Relaxed structures: P21/m HfS3(001) on P21/c SrBiO3(10-1)

3 cells of HfS3(001) on 1 of SrBiO3(10-1), with [1-10] along [010]; the film is strained by −1.8% and −3.7% in the plane and +2.1% along its normal. The learned potential PET-MAD placed the film on the substrate, for up to three pairs of terminations. DFT then relaxed up to 6 Å on each side of the interface, with the rest of the substrate held and the rest of the film rigid, and the same atoms of each slab alone.

The interface (16 Bi, 18 Hf, 48 O, 54 S and 16 Sr atoms), relaxed in r2SCAN+rVV10:
152
Lattice="6.1206 0 0 0 8.4787 0 0 0 64" pbc="T T F"
O 0.703 8.381 7.604
O 0.891 4.292 7.766
O 3.132 2.191 7.937
Sr 5.752 2.084 8.157
Bi 2.608 0.007 8.319
Sr 5.74 6.345 8.459
Bi 2.75 4.156 8.597
O 3.154 6.234 8.676
O 4.709 3.959 9.53
O 4.912 0.44 9.811
O 1.909 0.308 10.338
O 2.045 3.902 10.502
O 0.263 6.437 10.815
Sr 3.413 2.017 11.363
Bi 6.114 4.207 11.418
Sr 2.778 6.349 11.449
Bi 0.009 8.467 11.398
O 5.944 2.007 12.034
O 4.365 7.989 12.52
O 4.231 4.676 12.663
O 1.17 8.041 13.131
O 1.305 4.729 13.275
O 2.805 2.22 13.765
Sr 5.811 6.366 14.304
Bi 3.06 0 14.381
Bi 3.06 4.239 14.381
Sr 0.31 2.113 14.459
O 3.316 6.259 14.998
O 4.816 3.75 15.488
O 4.95 0.437 15.631
O 1.89 3.802 16.1
O 1.756 0.489 16.243
O 0.255 6.46 16.733
Bi 0 0 17.35
Sr 3.37 2.127 17.272
Bi 0 4.239 17.35
Sr 2.75 6.352 17.427
O 5.865 2.019 17.966
O 4.365 7.989 18.456
O 4.231 4.677 18.6
O 1.17 8.042 19.068
O 1.305 4.729 19.211
O 2.805 2.22 19.701
Sr 5.811 6.366 20.24
Bi 3.06 0 20.318
Bi 3.06 4.239 20.318
Sr 0.31 2.113 20.396
O 3.316 6.259 20.935
O 4.816 3.75 21.425
O 4.95 0.437 21.568
O 1.89 3.802 22.036
O 1.756 0.489 22.18
O 0.255 6.46 22.669
Sr 3.37 2.127 23.209
Bi 0 0 23.286
Bi 0 4.239 23.286
Sr 2.75 6.352 23.364
O 5.865 2.019 23.903
O 4.365 7.989 24.393
O 4.231 4.677 24.536
O 1.17 8.042 25.005
O 1.295 4.679 25.137
O 2.945 2.261 25.781
Bi 3.043 4.29 26.238
Sr 5.817 6.363 26.193
Bi 3.069 8.473 26.217
Sr 0.234 2.081 26.444
O 3.235 6.3 26.751
O 4.873 4.084 27.422
O 4.969 0.032 27.473
O 1.883 3.81 28.003
O 1.883 0.369 28.162
O 0.494 6.322 28.519
O 5.796 2.109 28.949
Sr 3.341 2.14 29.149
Sr 2.885 6.468 29.136
Bi 0.075 4.246 29.17
Bi 0.072 8.458 29.215
O 3.681 4.42 30.492
O 3.47 8.475 30.585
S 1.447 2.732 31.978
S 5.739 1.566 32.069
S 3.595 4.245 32.094
S 3.634 0.108 32.174
S 5.766 5.8 32.176
S 1.433 7.004 32.158
Hf 1.509 0.724 33.575
Hf 5.711 3.612 33.564
Hf 3.607 6.401 33.557
S 3.606 2.176 34.548
S 1.597 4.974 34.571
S 5.623 7.829 34.581
S 0.549 2.171 35.482
S 4.635 4.996 35.467
S 2.581 7.812 35.469
Hf 4.628 0.754 36.438
Hf 2.588 3.581 36.438
Hf 0.548 6.407 36.438
S 2.763 1.551 38.018
S 4.445 2.768 38.029
S 0.722 4.378 38.018
S 2.405 5.595 38.029
S 4.803 7.204 38.018
S 0.365 8.421 38.029
S 4.877 0.907 41.143
S 0.438 2.121 41.136
S 2.837 3.733 41.143
S 4.519 4.947 41.136
S 0.796 6.559 41.143
S 2.479 7.773 41.136
Hf 0.619 0.102 42.726
Hf 4.7 2.929 42.726
Hf 2.659 5.755 42.726
S 2.663 1.513 43.654
S 0.623 4.339 43.654
S 4.703 7.166 43.654
S 5.723 1.516 44.612
S 3.683 4.343 44.612
S 1.643 7.169 44.612
Hf 3.684 0.101 45.542
Hf 1.644 2.927 45.542
Hf 5.724 5.753 45.542
S 1.819 0.898 47.122
S 3.502 2.115 47.132
S 5.899 3.724 47.122
S 1.461 4.941 47.132
S 3.859 6.55 47.122
S 5.542 7.767 47.132
S 3.933 0.253 50.246
S 5.615 1.467 50.24
S 1.893 3.079 50.246
S 3.575 4.294 50.24
S 5.973 5.906 50.246
S 1.535 7.12 50.24
Hf 3.756 2.275 51.83
Hf 1.716 5.101 51.83
Hf 5.796 7.928 51.83
S 1.717 0.863 52.749
S 5.798 3.689 52.749
S 3.758 6.515 52.749
S 4.777 0.863 53.707
S 2.737 3.689 53.707
S 0.697 6.515 53.707
Hf 0.696 2.275 54.63
Hf 4.777 5.101 54.63
Hf 2.737 7.927 54.63
S 0.871 0.248 56.207
S 2.552 1.465 56.221
S 4.951 3.075 56.207
S 0.512 4.291 56.221
S 2.911 5.901 56.207
S 4.592 7.118 56.221

The strained slab of P21/m HfS3(001) alone (18 Hf and 54 S atoms), relaxed in r2SCAN+rVV10:
72
Lattice="6.1206 0 0 0 8.4787 0 0 0 38.4" pbc="T T F"
S 5.79 1.532 7.098
S 1.351 2.756 7.1
S 3.75 4.358 7.097
S 5.432 5.583 7.1
S 1.71 7.184 7.098
S 3.392 8.409 7.1
Hf 1.53 0.73 8.681
Hf 5.61 3.557 8.681
Hf 3.57 6.383 8.681
S 3.57 2.143 9.614
S 1.53 4.97 9.614
S 5.61 7.796 9.614
S 0.51 2.143 10.572
S 4.59 4.97 10.572
S 2.55 7.796 10.572
Hf 4.59 0.732 11.503
Hf 2.549 3.558 11.503
Hf 0.509 6.384 11.503
S 2.724 1.529 13.083
S 4.407 2.746 13.093
S 0.684 4.355 13.083
S 2.367 5.572 13.093
S 4.764 7.181 13.083
S 0.326 8.398 13.093
S 4.838 0.884 16.208
S 0.4 2.098 16.201
S 2.798 3.71 16.208
S 4.481 4.925 16.201
S 0.758 6.537 16.208
S 2.44 7.751 16.201
Hf 0.581 0.08 17.791
Hf 4.661 2.906 17.791
Hf 2.621 5.732 17.791
S 2.625 1.49 18.719
S 0.584 4.317 18.719
S 4.665 7.143 18.719
S 5.685 1.494 19.677
S 3.644 4.32 19.677
S 1.604 7.146 19.677
Hf 3.646 0.078 20.607
Hf 1.606 2.904 20.607
Hf 5.686 5.731 20.607
S 1.78 0.875 22.187
S 3.463 2.092 22.197
S 5.861 3.701 22.187
S 1.423 4.918 22.197
S 3.821 6.528 22.187
S 5.503 7.745 22.197
S 3.895 0.231 25.311
S 5.577 1.445 25.305
S 1.854 3.057 25.311
S 3.537 4.271 25.305
S 5.935 5.883 25.311
S 1.496 7.097 25.305
Hf 3.717 2.252 26.895
Hf 1.677 5.079 26.895
Hf 5.758 7.905 26.895
S 1.679 0.84 27.814
S 5.759 3.667 27.814
S 3.719 6.493 27.814
S 4.739 0.84 28.772
S 2.699 3.667 28.772
S 0.658 6.493 28.772
Hf 0.658 2.252 29.695
Hf 4.738 5.078 29.695
Hf 2.698 7.904 29.695
S 0.832 0.226 31.272
S 2.514 1.442 31.285
S 4.913 3.052 31.272
S 0.473 4.269 31.285
S 2.873 5.878 31.272
S 4.554 7.095 31.285

The interface (16 Bi, 18 Hf, 48 O, 54 S and 16 Sr atoms), relaxed in r2SCAN+rVV10:
152
Lattice="6.1206 0 0 0 8.4787 0 0 0 64" pbc="T T F"
O 4.237 8.45 7.25
O 0.944 8.107 7.592
Sr 5.795 1.707 7.962
O 2.297 2.08 8.387
Bi 2.766 4.231 8.483
Sr 5.494 6.578 8.473
Bi 2.673 8.473 8.51
O 4.806 3.989 8.785
O 3.13 6.495 9.116
O 4.906 0.515 9.875
O 1.927 0.254 10.534
O 2.175 4.09 10.503
O 0.154 6.453 10.872
Sr 3.383 2.09 11.38
Bi 6.116 0.008 11.473
Bi 0.111 4.245 11.452
Sr 2.767 6.399 11.534
O 5.951 2.029 12.09
O 4.365 7.989 12.568
O 4.231 4.676 12.712
O 1.17 8.041 13.18
O 1.305 4.729 13.323
O 2.805 2.22 13.813
Bi 3.06 0 14.43
Bi 3.06 4.239 14.43
Sr 5.811 6.366 14.352
Sr 0.31 2.113 14.508
O 3.316 6.259 15.047
O 4.816 3.75 15.537
O 4.95 0.437 15.68
O 1.89 3.802 16.148
O 1.756 0.489 16.291
O 0.255 6.46 16.782
Sr 3.37 2.127 17.321
Bi 0 0 17.398
Bi 0 4.239 17.398
Sr 2.75 6.352 17.476
O 5.865 2.019 18.015
O 4.365 7.989 18.505
O 4.231 4.677 18.648
O 1.17 8.042 19.116
O 1.305 4.729 19.26
O 2.805 2.22 19.75
Sr 5.811 6.366 20.289
Bi 3.06 0 20.366
Sr 0.31 2.113 20.444
Bi 3.06 4.239 20.366
O 3.316 6.259 20.983
O 4.816 3.75 21.473
O 4.95 0.437 21.616
O 1.89 3.802 22.085
O 1.756 0.489 22.228
O 0.255 6.46 22.718
Bi 0 0 23.335
Sr 3.37 2.127 23.257
Bi 0 4.239 23.335
Sr 2.75 6.352 23.413
O 5.865 2.019 23.951
O 4.365 7.989 24.442
O 4.231 4.677 24.585
O 1.39 4.729 25.098
O 1.17 8.042 25.053
O 2.894 2.197 25.759
Sr 5.848 6.305 26.18
Bi 3.07 4.232 26.28
Bi 3.145 8.412 26.34
Sr 0.316 2.005 26.397
O 3.279 6.23 26.947
O 5.052 3.962 27.107
O 5.176 0.032 27.342
O 1.77 3.718 27.94
O 1.912 0.22 28.584
O 0.338 6.194 28.637
Bi 5.946 4.192 29.044
O 5.677 2.101 29.101
Bi 6.062 8.422 29.264
Sr 2.683 6.25 29.382
Sr 3.031 2.31 29.521
O 4.138 4.476 29.845
O 1.521 4.138 30.719
S 1.735 8.414 32.242
S 5.612 1.466 32.318
S 3.793 2.692 32.349
S 1.646 4.13 32.336
S 3.785 6.948 32.283
S 5.643 5.668 32.41
Hf 1.612 6.369 33.745
Hf 3.684 0.622 33.807
Hf 5.671 3.523 33.849
S 1.618 2.085 34.788
S 3.622 4.911 34.789
S 5.71 7.749 34.801
S 4.66 2.082 35.721
S 0.602 4.94 35.703
S 2.627 7.729 35.703
Hf 0.587 0.677 36.668
Hf 2.627 3.503 36.668
Hf 4.667 6.329 36.668
S 0.761 2.706 38.248
S 2.802 5.532 38.248
S 4.842 8.358 38.248
S 2.444 1.489 38.258
S 4.484 4.315 38.258
S 0.404 7.141 38.258
S 0.836 0.524 41.372
S 4.558 2.136 41.366
S 2.876 3.351 41.372
S 0.478 4.963 41.366
S 4.916 6.177 41.372
S 2.518 7.789 41.366
Hf 2.699 1.329 42.956
Hf 4.739 4.155 42.956
Hf 0.658 6.981 42.956
S 0.662 2.744 43.884
S 2.702 5.571 43.884
S 4.742 8.397 43.884
S 3.722 2.741 44.842
S 5.762 5.567 44.842
S 1.682 8.393 44.842
Hf 5.764 1.33 45.772
Hf 1.683 4.157 45.772
Hf 3.723 6.983 45.772
S 3.898 0.533 47.351
S 1.5 2.143 47.362
S 5.938 3.36 47.351
S 3.541 4.969 47.362
S 1.858 6.186 47.351
S 5.581 7.795 47.362
S 6.012 1.178 50.476
S 3.614 2.79 50.47
S 1.932 4.004 50.476
S 5.654 5.616 50.47
S 3.972 6.83 50.476
S 1.574 8.443 50.47
Hf 1.755 1.982 52.059
Hf 3.795 4.809 52.059
Hf 5.835 7.635 52.059
S 3.797 0.568 52.979
S 5.837 3.394 52.979
S 1.757 6.221 52.979
S 0.736 0.568 53.936
S 2.776 3.394 53.936
S 4.816 6.221 53.936
Hf 4.816 1.983 54.86
Hf 0.736 4.809 54.86
Hf 2.776 7.635 54.86
S 2.95 1.183 56.437
S 4.99 4.009 56.437
S 0.91 6.835 56.437
S 0.551 2.792 56.45
S 2.591 5.618 56.45
S 4.631 8.445 56.45
